Relaxed surfaces of CuIn4Nb5O20 (P2/c)

Miller indices refer to the conventional cell with roughly a = 11.3 Å, b = 5.8 Å, c = 10.8 Å, beta = 92.4°. A slab's termination, or an adsorbate's site, needn't be the most stable one. Unless it was free, the lattice is the bulk crystal's, which may come from another functional.

A (010) slab with H added as an adsorbate (4 Cu, 1 H, 16 In, 20 Nb and 80 O atoms, net moment 0.7 μB), relaxed in r2SCAN with the first 40 atoms held:
121
Lattice="10.8264 0 0 -0.5064 11.3578 0 0 0 25.0943" pbc="T T F"
O 8.809 1.43 6.19
O 5.082 3.039 6.177
O 2.131 3.686 6.172
O 9.315 5.336 6.196
O 6.415 6.019 6.196
O 2.772 7.67 6.173
O -0.179 8.316 6.176
O 6.92 9.926 6.191
O 1.003 0.785 6.353
O 3.901 10.572 6.353
In 6.963 2.266 6.698
In 8.766 9.089 6.699
In 0.321 4.537 6.778
In 4.583 6.818 6.777
Cu 2.2 11.357 6.824
Nb 10.27 1.091 7.324
Nb 3.597 3.331 7.261
Nb 7.865 5.677 7.32
Nb 1.306 8.025 7.261
Nb 5.46 10.265 7.326
O 6.18 0.772 7.84
O 3.847 5.222 7.808
O 1.056 6.134 7.808
O 9.55 10.584 7.839
O 3.372 1.424 7.856
O 10.409 2.979 7.884
O 7.596 3.8 7.881
O 8.133 7.555 7.881
O 5.32 8.376 7.884
O 1.531 9.932 7.856
O 2.214 3.777 8.949
O 4.928 2.979 8.989
O 9.256 5.251 8.991
O 6.473 6.104 8.992
O 2.689 7.579 8.95
O -0.025 8.376 8.988
O 0.731 0.779 9.055
O 8.818 1.423 9.061
O 6.911 9.933 9.06
O 4.171 10.576 9.055
Nb 2.445 5.678 9.429
Nb 4.845 1.092 9.503
Nb 9.051 3.33 9.486
Nb 6.683 8.027 9.492
Nb 0.057 10.263 9.505
In 5.739 4.546 10.186
In 9.982 6.813 10.19
In 1.551 2.268 10.266
In 3.35 9.088 10.264
Cu 7.612 11.356 10.351
O 6.385 0.966 10.581
O 7.567 3.528 10.626
O 3.902 5.563 10.606
O 0.994 5.785 10.606
O 8.158 7.842 10.642
O 9.343 10.39 10.58
O 3.375 1.189 10.709
O 10.491 3.263 10.683
O 5.236 8.097 10.684
O 1.533 10.169 10.708
O 8.79 1.184 11.893
O 2.745 7.823 11.946
O -0.18 8.098 11.923
O 6.934 10.172 11.904
O 0.965 0.973 12.011
O 5.084 3.259 11.956
O 2.154 3.541 11.952
O 9.308 5.585 11.968
O 6.409 5.769 11.967
O 3.947 10.39 12.03
Cu 2.702 0.004 12.226
In 6.982 2.269 12.292
In 8.769 9.102 12.331
In 0.314 4.569 12.397
In 4.563 6.768 12.38
Nb 10.259 1.118 13.101
Nb 3.605 3.32 13.104
Nb 1.278 8.037 13.095
Nb 5.472 10.183 13.1
Nb 7.859 5.682 13.154
O 3.409 1.427 13.51
O 1.496 9.937 13.515
O 6.149 0.793 13.555
O 10.393 3.005 13.615
O 7.603 3.769 13.634
O 3.847 5.248 13.625
O 1.063 6.11 13.605
O 8.109 7.585 13.639
O 5.342 8.334 13.588
O 9.59 10.585 13.557
O 0.785 0.778 14.736
O 2.195 3.809 14.729
O 2.714 7.565 14.716
O 8.82 1.475 14.757
O 4.892 2.972 14.848
O 9.243 5.223 14.753
O 6.471 6.139 14.758
O -0.041 8.378 14.757
O 6.913 9.876 14.752
O 4.127 10.572 14.767
Nb 5.004 1.07 15.165
Nb 8.96 3.325 15.331
Nb 2.446 5.696 15.28
Nb 6.739 8.035 15.339
Nb 0.069 10.269 15.259
In 5.711 4.591 15.825
In 9.985 6.8 15.801
Cu 7.672 11.333 15.798
In 1.42 2.336 15.853
In 3.39 9.055 15.912
O 6.433 0.798 16.228
O 9.382 10.554 16.246
O 3.226 1.268 16.419
O 7.496 3.704 16.417
O 3.882 5.373 16.425
O 0.993 6.018 16.4
O 8.197 7.661 16.431
O 5.24 8.278 16.437
O 1.616 10.063 16.405
O 10.435 3.101 16.465
H 2.864 0.367 16.597

A (010) slab with H added as an adsorbate (4 Cu, 1 H, 16 In, 20 Nb and 80 O atoms, net moment 0.7 μB), relaxed in r2SCAN with the first 40 atoms held:
121
Lattice="10.8264 0 0 -0.5064 11.3578 0 0 0 25.0943" pbc="T T F"
O 8.809 1.43 6.19
O 5.082 3.039 6.177
O 2.131 3.686 6.172
O 9.315 5.336 6.196
O 6.415 6.019 6.196
O 2.772 7.67 6.173
O -0.179 8.316 6.176
O 6.92 9.926 6.191
O 1.003 0.785 6.353
O 3.901 10.572 6.353
In 6.963 2.266 6.698
In 8.766 9.089 6.699
In 0.321 4.537 6.778
In 4.583 6.818 6.777
Cu 2.2 11.357 6.824
Nb 10.27 1.091 7.324
Nb 3.597 3.331 7.261
Nb 7.865 5.677 7.32
Nb 1.306 8.025 7.261
Nb 5.46 10.265 7.326
O 6.18 0.772 7.84
O 3.847 5.222 7.808
O 1.056 6.134 7.808
O 9.55 10.584 7.839
O 3.372 1.424 7.856
O 10.409 2.979 7.884
O 7.596 3.8 7.881
O 8.133 7.555 7.881
O 5.32 8.376 7.884
O 1.531 9.932 7.856
O 2.214 3.777 8.949
O 4.928 2.979 8.989
O 9.256 5.251 8.991
O 6.473 6.104 8.992
O 2.689 7.579 8.95
O -0.025 8.376 8.988
O 0.731 0.779 9.055
O 8.818 1.423 9.061
O 6.911 9.933 9.06
O 4.171 10.576 9.055
Nb 2.453 5.677 9.431
Nb 4.844 1.093 9.506
Nb 9.047 3.328 9.492
Nb 6.682 8.029 9.488
Nb 0.063 10.265 9.5
In 5.745 4.541 10.183
In 9.988 6.81 10.181
In 1.552 2.268 10.273
In 3.345 9.089 10.262
Cu 8.12 0.005 10.357
O 6.386 0.958 10.58
O 7.573 3.521 10.644
O 3.911 5.57 10.602
O 0.997 5.784 10.608
O 8.16 7.836 10.638
O 9.344 10.4 10.569
O 3.373 1.188 10.712
O 10.494 3.267 10.683
O 5.235 8.1 10.676
O 1.527 10.171 10.715
O 8.799 1.188 11.899
O 5.087 3.251 11.911
O 2.737 7.819 11.937
O -0.177 8.098 11.908
O 6.943 10.172 11.927
O 0.966 0.965 12.026
O 2.159 3.529 11.963
O 9.316 5.598 11.98
O 6.419 5.772 11.97
O 3.933 10.388 12.021
Cu 2.701 0 12.24
In 6.964 2.24 12.322
In 8.787 9.114 12.287
In 0.334 4.576 12.389
In 4.575 6.799 12.379
Nb 10.263 1.119 13.114
Nb 3.638 3.308 13.096
Nb 1.274 8.035 13.094
Nb 5.452 10.243 13.1
Nb 7.858 5.627 13.15
O 3.402 1.424 13.533
O 1.53 9.916 13.547
O 6.156 0.767 13.562
O 10.399 3.015 13.603
O 7.634 3.765 13.625
O 3.835 5.254 13.583
O 1.062 6.103 13.631
O 8.086 7.617 13.631
O 5.375 8.352 13.583
O 9.565 10.58 13.558
O 5.006 2.987 14.71
O 6.484 6.11 14.745
O 2.727 7.555 14.687
O -0.093 8.373 14.713
O 0.771 0.766 14.763
O 8.835 1.483 14.765
O 2.256 3.796 14.771
O 9.271 5.227 14.756
O 4.166 10.581 14.785
O 6.863 9.871 14.882
Nb 6.87 8.019 15.21
Nb 4.888 1.104 15.294
Nb 9.078 3.312 15.344
Nb 2.515 5.673 15.256
Nb -0.02 10.27 15.294
In 5.813 4.504 15.802
In 10.092 6.763 15.793
In 3.235 9.147 15.83
Cu 8.116 0.047 15.852
In 1.581 2.237 15.911
O 6.402 0.847 16.28
O 9.304 10.572 16.28
O 3.417 1.424 16.43
O 10.563 3.067 16.439
O 7.606 3.694 16.433
O 4.035 5.481 16.378
O 1.091 6.009 16.416
O 8.251 7.637 16.367
O 5.093 8.12 16.417
O 1.443 9.942 16.45
H 4.772 7.209 16.603

A (010) slab with H added as an adsorbate (4 Cu, 1 H, 16 In, 20 Nb and 80 O atoms, net moment 3 μB), relaxed in r2SCAN with the first 40 atoms held:
121
Lattice="10.8264 0 0 -0.5064 11.3578 0 0 0 25.0943" pbc="T T F"
O 8.809 1.43 6.19
O 5.082 3.039 6.177
O 2.131 3.686 6.172
O 9.315 5.336 6.196
O 6.415 6.019 6.196
O 2.772 7.67 6.173
O -0.179 8.316 6.176
O 6.92 9.926 6.191
O 1.003 0.785 6.353
O 3.901 10.572 6.353
In 6.963 2.266 6.698
In 8.766 9.089 6.699
In 0.321 4.537 6.778
In 4.583 6.818 6.777
Cu 2.2 11.357 6.824
Nb 10.27 1.091 7.324
Nb 3.597 3.331 7.261
Nb 7.865 5.677 7.32
Nb 1.306 8.025 7.261
Nb 5.46 10.265 7.326
O 6.18 0.772 7.84
O 3.847 5.222 7.808
O 1.056 6.134 7.808
O 9.55 10.584 7.839
O 3.372 1.424 7.856
O 10.409 2.979 7.884
O 7.596 3.8 7.881
O 8.133 7.555 7.881
O 5.32 8.376 7.884
O 1.531 9.932 7.856
O 2.214 3.777 8.949
O 4.928 2.979 8.989
O 9.256 5.251 8.991
O 6.473 6.104 8.992
O 2.689 7.579 8.95
O -0.025 8.376 8.988
O 0.731 0.779 9.055
O 8.818 1.423 9.061
O 6.911 9.933 9.06
O 4.171 10.576 9.055
Nb 2.456 5.68 9.425
Nb 4.852 1.092 9.51
Nb 9.043 3.325 9.49
Nb 6.677 8.027 9.493
Nb 0.053 10.262 9.509
In 5.741 4.546 10.188
In 9.98 6.814 10.183
In 1.558 2.264 10.257
In 3.348 9.091 10.271
Cu 7.611 11.353 10.358
O 6.39 0.963 10.582
O 7.57 3.522 10.639
O 3.903 5.572 10.61
O 0.992 5.791 10.592
O 8.153 7.827 10.642
O 9.341 10.387 10.583
O 3.378 1.183 10.713
O 10.494 3.259 10.68
O 5.233 8.095 10.683
O 1.53 10.174 10.709
O 8.796 1.191 11.9
O 5.077 3.251 11.905
O 2.162 3.533 11.933
O 2.738 7.823 11.947
O -0.177 8.1 11.907
O 6.942 10.164 11.901
O 0.968 0.974 12.014
O 9.322 5.589 12.005
O 6.404 5.781 11.975
O 3.937 10.384 12.036
Cu 2.711 0.001 12.236
In 6.961 2.261 12.33
In 0.347 4.579 12.344
In 8.759 9.076 12.33
In 4.558 6.789 12.4
Nb 10.265 1.08 13.09
Nb 3.625 3.313 13.088
Nb 1.27 8.043 13.099
Nb 5.477 10.231 13.109
Nb 7.847 5.685 13.154
O 3.391 1.422 13.54
O 1.508 9.936 13.528
O 9.586 10.584 13.53
O 6.148 0.767 13.552
O 10.38 3.041 13.598
O 7.644 3.781 13.621
O 3.872 5.231 13.632
O 1.057 6.099 13.594
O 5.347 8.344 13.606
O 8.108 7.581 13.66
O 8.827 1.482 14.741
O 4.987 2.963 14.691
O 2.174 3.797 14.704
O 2.694 7.552 14.715
O -0.091 8.382 14.703
O 0.77 0.782 14.751
O 6.488 6.133 14.782
O 6.901 9.888 14.771
O 4.156 10.579 14.802
O 9.19 5.225 14.87
Nb 9.165 3.303 15.218
Nb 4.89 1.077 15.277
Nb 2.383 5.682 15.273
Nb 0.058 10.267 15.278
Nb 6.691 8.057 15.354
In 5.619 4.593 15.719
In 9.943 6.869 15.826
Cu 7.642 11.348 15.797
In 1.626 2.233 15.885
In 3.338 9.074 15.913
O 9.351 10.547 16.239
O 6.454 0.922 16.266
O 3.443 1.427 16.434
O 10.565 3.046 16.386
O 7.407 3.514 16.403
O 3.824 5.349 16.418
O 0.941 6.033 16.393
O 5.193 8.283 16.442
O 1.512 9.928 16.425
O 8.152 7.689 16.457
H 7.077 2.598 16.57

A (010) slab with H added as an adsorbate (4 Cu, 1 H, 16 In, 20 Nb and 80 O atoms, net moment 1 μB), relaxed in r2SCAN with the first 40 atoms held:
121
Lattice="10.8264 0 0 -0.5064 11.3578 0 0 0 25.0943" pbc="T T F"
O 8.809 1.43 6.19
O 5.082 3.039 6.177
O 2.131 3.686 6.172
O 9.315 5.336 6.196
O 6.415 6.019 6.196
O 2.772 7.67 6.173
O -0.179 8.316 6.176
O 6.92 9.926 6.191
O 1.003 0.785 6.353
O 3.901 10.572 6.353
In 6.963 2.266 6.698
In 8.766 9.089 6.699
In 0.321 4.537 6.778
In 4.583 6.818 6.777
Cu 2.2 11.357 6.824
Nb 10.27 1.091 7.324
Nb 3.597 3.331 7.261
Nb 7.865 5.677 7.32
Nb 1.306 8.025 7.261
Nb 5.46 10.265 7.326
O 6.18 0.772 7.84
O 3.847 5.222 7.808
O 1.056 6.134 7.808
O 9.55 10.584 7.839
O 3.372 1.424 7.856
O 10.409 2.979 7.884
O 7.596 3.8 7.881
O 8.133 7.555 7.881
O 5.32 8.376 7.884
O 1.531 9.932 7.856
O 2.214 3.777 8.949
O 4.928 2.979 8.989
O 9.256 5.251 8.991
O 6.473 6.104 8.992
O 2.689 7.579 8.95
O -0.025 8.376 8.988
O 0.731 0.779 9.055
O 8.818 1.423 9.061
O 6.911 9.933 9.06
O 4.171 10.576 9.055
Nb 2.453 5.68 9.436
Nb 4.855 1.093 9.512
Nb 9.036 3.326 9.498
Nb 6.688 8.03 9.492
Nb 0.046 10.263 9.514
In 5.745 4.548 10.19
In 9.982 6.808 10.188
In 1.555 2.269 10.254
In 3.359 9.09 10.269
Cu 7.611 11.356 10.373
O 6.385 0.954 10.594
O 7.563 3.509 10.645
O 3.906 5.573 10.608
O 0.993 5.782 10.603
O 8.157 7.84 10.646
O 9.338 10.392 10.585
O 3.378 1.18 10.704
O 10.487 3.251 10.682
O 5.243 8.103 10.684
O 1.538 10.172 10.702
O 8.786 1.191 11.907
O 5.075 3.247 11.901
O 2.149 3.529 11.927
O 2.748 7.827 11.933
O -0.18 8.108 11.893
O 6.932 10.17 11.94
O 0.975 0.961 11.993
O 9.313 5.578 11.971
O 6.401 5.774 11.967
O 3.945 10.392 12.06
Cu 2.2 11.35 12.213
In 6.944 2.228 12.348
In 8.763 9.09 12.346
In 0.32 4.549 12.384
In 4.583 6.821 12.396
Nb 10.287 1.119 13.085
Nb 3.625 3.369 13.073
Nb 7.856 5.671 13.144
Nb 1.27 8.024 13.076
Nb 5.472 10.256 13.15
O 3.391 1.421 13.517
O 1.511 9.943 13.508
O 6.152 0.765 13.635
O 10.392 3.005 13.622
O 7.622 3.757 13.622
O 3.828 5.258 13.577
O 1.042 6.113 13.578
O 8.098 7.56 13.643
O 5.318 8.359 13.648
O 9.555 10.599 13.557
O 0.763 0.773 14.742
O 4.9 3.006 14.696
O 2.139 3.826 14.675
O 2.707 7.549 14.69
O -0.058 8.368 14.684
O 8.825 1.489 14.773
O 9.209 5.23 14.786
O 6.449 6.095 14.751
O 6.914 9.818 14.809
O 4.156 10.593 14.882
Nb 4.579 1.125 15.241
Nb 8.94 3.342 15.322
Nb 2.406 5.686 15.256
Nb 0.2 10.239 15.27
Nb 6.712 7.972 15.366
Cu 7.999 11.155 15.437
In 5.657 4.551 15.805
In 9.982 6.833 15.794
In 1.357 2.366 15.861
In 3.433 8.994 15.933
O 9.519 10.427 16.293
O 3.144 1.457 16.357
O 7.416 3.597 16.413
O 3.846 5.352 16.394
O 0.968 6.015 16.386
O 8.183 7.614 16.442
O 1.618 9.862 16.422
O 6.015 1.229 16.489
O 10.386 3.129 16.475
O 5.242 8.19 16.492
H 6.643 1.962 16.643

A (010) slab (4 Cu, 16 In, 20 Nb and 80 O atoms), relaxed in r2SCAN with the first 40 atoms held:
120
Lattice="10.8264 0 0 -0.5064 11.3578 0 0 0 25.0943" pbc="T T F"
O 8.809 1.43 6.19
O 5.082 3.039 6.177
O 2.131 3.686 6.172
O 9.315 5.336 6.196
O 6.415 6.019 6.196
O 2.772 7.67 6.173
O -0.179 8.316 6.176
O 6.92 9.926 6.191
O 1.003 0.785 6.353
O 3.901 10.572 6.353
In 6.963 2.266 6.698
In 8.766 9.089 6.699
In 0.321 4.537 6.778
In 4.583 6.818 6.777
Cu 2.2 11.357 6.824
Nb 10.27 1.091 7.324
Nb 3.597 3.331 7.261
Nb 7.865 5.677 7.32
Nb 1.306 8.025 7.261
Nb 5.46 10.265 7.326
O 6.18 0.772 7.84
O 3.847 5.222 7.808
O 1.056 6.134 7.808
O 9.55 10.584 7.839
O 3.372 1.424 7.856
O 10.409 2.979 7.884
O 7.596 3.8 7.881
O 8.133 7.555 7.881
O 5.32 8.376 7.884
O 1.531 9.932 7.856
O 2.214 3.777 8.949
O 4.928 2.979 8.989
O 9.256 5.251 8.991
O 6.473 6.104 8.992
O 2.689 7.579 8.95
O -0.025 8.376 8.988
O 0.731 0.779 9.055
O 8.818 1.423 9.061
O 6.911 9.933 9.06
O 4.171 10.576 9.055
Nb 2.452 5.678 9.436
Nb 4.853 1.092 9.514
Nb 9.046 3.326 9.493
Nb 6.683 8.029 9.493
Nb 0.05 10.264 9.514
In 5.741 4.55 10.192
In 9.989 6.806 10.192
In 1.556 2.269 10.265
In 3.347 9.086 10.265
Cu 8.118 -0.001 10.36
O 6.388 0.965 10.585
O 7.569 3.526 10.64
O 3.906 5.577 10.609
O 0.997 5.778 10.609
O 8.16 7.83 10.64
O 9.341 10.391 10.584
O 3.375 1.185 10.708
O 10.493 3.259 10.684
O 5.237 8.097 10.684
O 1.528 10.17 10.708
O 8.788 1.185 11.885
O 5.079 3.259 11.909
O -0.176 8.097 11.909
O 6.941 10.17 11.885
O 0.975 0.965 12.009
O 2.156 3.526 11.953
O 9.319 5.577 11.985
O 6.41 5.779 11.985
O 2.747 7.83 11.953
O 3.928 10.391 12.009
Cu 2.198 11.357 12.234
In 6.969 2.27 12.328
In 8.76 9.086 12.328
In 0.327 4.55 12.401
In 4.576 6.805 12.401
Nb 10.266 1.092 13.079
Nb 3.632 3.326 13.1
Nb 1.27 8.03 13.1
Nb 5.464 10.264 13.079
Nb 7.865 5.678 13.157
O 6.144 0.779 13.539
O 3.405 1.423 13.532
O 1.498 9.933 13.532
O 9.585 10.577 13.539
O 10.341 2.979 13.604
O 7.627 3.777 13.643
O 3.843 5.251 13.602
O 1.06 6.104 13.602
O 8.102 7.579 13.643
O 5.388 8.376 13.604
O 8.785 1.424 14.737
O 4.996 2.979 14.709
O 2.183 3.8 14.712
O 2.72 7.556 14.712
O -0.094 8.377 14.709
O 6.943 9.932 14.737
O 0.766 0.772 14.753
O 9.26 5.221 14.786
O 6.469 6.135 14.786
O 4.136 10.583 14.753
Nb 4.857 1.09 15.268
Nb 9.01 3.331 15.333
Nb 2.451 5.678 15.274
Nb 6.719 8.025 15.332
Nb 0.046 10.265 15.268
Cu 8.118 -0.001 15.769
In 5.733 4.538 15.815
In 9.996 6.818 15.815
In 1.549 2.266 15.895
In 3.353 9.089 15.895
O 6.414 0.785 16.241
O 9.313 10.572 16.24
O 3.395 1.429 16.402
O 10.495 3.038 16.417
O 7.544 3.686 16.421
O 3.901 5.337 16.397
O 1.001 6.019 16.397
O 8.185 7.67 16.421
O 5.234 8.318 16.417
O 1.507 9.926 16.402
